Relaxed structures from a DFT study of a regular O atom near the interface of amorphous Al2O3 on amorphous InGaZnO4

They can include metastable forms and reference structures, such as a clean host or a free molecule. Learned potentials proposed many of the starting structures, and made any amorphous part.

A reaction's end (Al52Ga20HIn20O158Zn20, charge +1), relaxed in HSE06:
271
Lattice="11 0 0 0 11 0 0 0 25.6374" pbc="T T T"
O 7.568 9.457 0.225
O 0.255 9.899 0.238
Ga 8.294 3.736 0.293
In 2.584 3.94 0.47
Zn 3.537 0.521 0.646
Zn 6.909 0.222 0.654
O 5.7 7.188 0.655
In 9.395 9.064 1.044
Ga 5.684 5.302 1.064
O 8.98 5.301 1.085
In 10.941 6.127 1.122
In 3.577 7.505 1.058
O 1.386 7.696 1.111
O 5.837 3.212 1.176
O 3.831 5.383 1.287
O 3.072 2.194 1.619
O 9.056 2.658 1.614
Zn 10.963 2.876 1.595
O 3.334 9.803 1.594
O 0.391 0.954 1.728
Zn 1.454 9.621 1.82
O 0.89 4.459 2.174
O 5.827 0.279 2.349
O 9.634 7.523 2.522
O 8.793 10.558 2.492
Ga 5.785 2.101 2.571
O 6.374 5.551 2.868
Zn 8.437 5.78 2.928
Ga 10.362 0.286 3.075
O 4.29 7.687 3.076
Ga 2.833 1.986 3.401
Zn 8.818 2.844 3.505
O 0.396 9.714 3.487
In 4.268 9.864 3.469
O 1.053 6.717 3.703
O 7.119 2.076 3.859
O 4.578 2.656 3.9
Ga 1.319 4.876 3.931
Ga 10.727 7.969 3.945
Zn 4.987 4.666 3.966
In 7.369 10.891 4.132
O 2.908 0.339 4.15
O 9.275 4.521 4.28
Zn 2.869 7.107 4.255
In 6.003 7.314 4.295
O 1.653 2.987 4.356
O 6.013 9.37 4.431
O 10.097 1.445 4.483
O 3.192 5.165 4.532
O 7.871 6.888 5.036
Zn 1.596 10.158 5.021
O 2.96 8.814 5.127
Ga 5.739 2.397 5.49
O 8.733 10.056 5.514
Zn 0.047 2.96 5.619
O 6.106 4.225 5.59
O 10.623 8.095 5.744
O 0.817 4.872 5.843
O 6.564 0.852 5.95
In 8.227 4.999 5.971
O 5.023 6.814 6.14
In 2.736 3.885 6.191
In 9.774 0.516 6.491
O 4.179 2.346 6.637
In 8.658 8.212 6.579
Zn 0.284 6.513 6.698
O 0.816 10.701 6.726
In 3.844 8.289 6.932
O 9.721 2.58 7.043
Zn 2.72 0.884 7.11
O 1.472 2.464 7.137
O 4.141 10.388 7.296
Zn 5.644 5.44 7.402
O 9.402 6.279 7.367
O 1.733 7.661 7.618
In 6.395 10.78 7.668
O 7.417 4.428 7.815
O 7.057 8.773 7.816
Ga 0.813 9.269 7.911
O 3.7 4.473 8.011
O 8.451 0.398 8.159
In 8.103 2.544 8.524
Ga 4.427 2.608 8.562
O 6.108 1.858 8.673
H 3.003 4.582 8.706
O 10.133 9.036 8.655
In 0.262 2.994 8.783
Zn 8.608 5.488 9.018
O 4.207 8.317 9.023
O 3.329 1.138 9.124
Ga 3.9 10.202 9.191
O 5.852 6.076 9.275
O 1.979 9.743 9.343
O 10.99 1.089 9.556
O 9.481 3.777 9.628
Zn 2.271 7.615 9.605
In 6.298 8.113 9.657
O 5.717 10.363 9.769
O 1.752 3.95 9.904
In 9.392 10.913 9.989
Zn 1.667 0.459 10.17
O 8.329 7.034 10.226
Ga 9.991 7.895 10.159
O 4.51 3.452 10.301
O 0.502 6.923 10.4
Ga 4.773 5.286 10.516
Zn 6.196 1.176 10.575
O 8.126 1.498 10.59
O 3.255 6.433 10.781
Ga 2.873 3.019 11.159
O 9.76 9.365 11.316
In 1.226 5.35 11.614
O 2.175 1.434 11.7
In 9.234 2.838 11.748
O 5.899 8.493 11.947
O 3.382 9.372 11.866
Zn 7.613 6.278 12.017
Ga 4.234 7.542 12.009
O 5.487 5.949 12.104
O 5.264 1.22 12.229
O -0.001 3.707 12.231
O 8.139 4.503 12.391
O 2.9 4.279 12.454
Zn 4.98 10.339 12.453
O 10.155 1.103 12.798
Ga 0.975 1.273 13.082
Ga 9.81 8.945 13.123
O 8.308 7.769 13.214
O 0.553 8.276 13.436
Ga 2.289 9.111 13.36
Zn 4.347 4.892 13.503
O 3.273 7.352 13.53
O 0.629 5.618 13.648
Ga 5.953 2.028 13.696
O 7.803 2.175 13.776
Ga 6.694 8.438 13.774
O 1.558 10.757 13.933
O 5.889 3.829 14.01
Al 0.085 4.004 14.044
Al 7.769 4.051 14.06
O 6.244 10.187 14.077
O 1.062 2.564 14.327
O 9.502 9.94 14.609
Al 0.659 6.981 14.671
In 9.313 1.065 14.801
O 9.467 3.818 14.824
O 7.485 5.58 15.03
O 3.13 9.233 15.117
O 5.756 7.609 15.224
Al 3.66 7.511 15.348
O 5.325 1.45 15.375
O 4.148 5.703 15.367
O 10.209 7.236 15.614
Al 1.974 10.441 15.684
Al 6.189 10.931 15.682
O 3.096 3.419 15.845
Al 5.855 5.693 15.835
O 1.991 6.777 15.76
Al 1.426 2.535 16.088
O 0.685 4.275 16.108
Al 2.462 5.056 16.113
Al 8.643 6.493 16.068
Al 9.846 8.974 16.075
O 7.829 0.312 16.222
O 2.265 1.013 16.316
O 10.55 1.881 16.431
Al 4.614 2.764 16.422
O 8.2 8.253 16.364
O 0.485 9.662 16.378
Al 9.849 3.579 16.656
O 5.773 4.1 16.773
O 5.54 9.749 16.801
Al 6.527 8.223 16.939
O 8.098 2.799 17.231
O 8.942 5.136 17.191
O 3.972 7.665 17.301
O 6.68 6.396 17.356
Al 7.306 4.306 17.622
O 2.737 10.165 17.684
Al 7.91 1.149 17.776
O 4.31 1.939 17.933
O 2.533 5.216 17.877
Al 4.199 9.311 17.852
Al 2.646 1.062 18.149
O 1.546 2.582 18.067
Al 0.993 9.582 18.091
Al 2.743 6.881 18.347
O 10.33 3.511 18.495
O 6.497 0.537 18.649
Al 1.157 4.308 18.64
O 1.384 7.951 18.576
O 10.195 9.091 18.553
O 9.341 0.809 18.744
Al 10.9 1.793 18.655
O 6.74 8.492 18.718
O 0.881 0.206 18.834
O 0.124 5.748 18.895
Al 7.212 6.779 19.146
Al 9.466 5.047 19.21
O 7.472 4.74 19.327
O 8.949 6.831 19.321
Al 10.7 7.437 19.277
Al 5.128 1.51 19.473
O 4.555 9.349 19.633
Al 9.487 10.3 19.648
Al 6.386 9.967 19.792
O 3.352 0.885 19.883
O 3.473 6.74 19.953
O 1.88 4.246 20.348
O 0.456 1.913 20.45
O 5.961 6.388 20.353
O 5.99 2.805 20.456
O 8 10.171 20.501
Al 0.974 0.196 20.72
Al 4.854 7.765 20.74
Al 6.159 4.624 20.789
O 5.578 0.355 20.881
O 9.771 4.708 20.94
O 2.07 9.76 20.854
Al 3.759 10.47 20.942
O 0.107 7.475 21.005
Al 2.955 5.476 21.06
O 10.445 10.366 21.079
Al 1.303 3.001 21.473
O 6.204 8.788 21.454
O 4.38 4.572 21.644
Al 6.602 1.664 21.811
Al 0.059 5.779 21.804
Al 1.665 8.169 21.768
O 3.618 8.242 22.004
Al 7.597 9.619 22.127
O 8.263 2.344 22.244
O 1.827 6.281 22.151
O 7.188 4.85 22.307
Al 8.875 4.195 22.386
O 0.991 0.466 22.532
O 2.689 2.45 22.501
O 0.435 3.972 22.63
O 3.867 10.933 22.752
Al 4.146 3.355 22.907
Al 10.605 10.233 22.864
O 7.004 0.106 23.005
O 9.058 9.069 22.983
O 5.607 2.379 23.126
O 9.79 5.931 23.086
Al 2.462 0.844 23.297
O 0.763 8.853 23.272
O 5.039 6.458 23.622
Al 4.149 7.92 23.629
Al 6.581 5.754 23.711
Al 9.281 7.456 23.75
Al 5.356 10.838 23.717
Al 8.689 1.708 23.856
O 9.986 0.52 24.177
O 9.309 3.533 24.201
O 7.588 7.154 24.193
O 5.366 9.134 24.24
Al 0.095 3.914 24.317
O 4.064 3.466 24.675
O 2.833 8.056 24.765
O 2.13 0.514 24.954
Al 5.712 2.636 25.018
Al 1.042 8.391 25.002
O 6.688 4.606 25.107
O 5.195 0.8 25.221
O 7.497 1.952 25.173
O 1 5.11 25.214
O 10.264 7.654 25.221
Al 6.551 8.208 25.183
O 0.568 2.554 25.328
Al 0.425 0.727 25.484
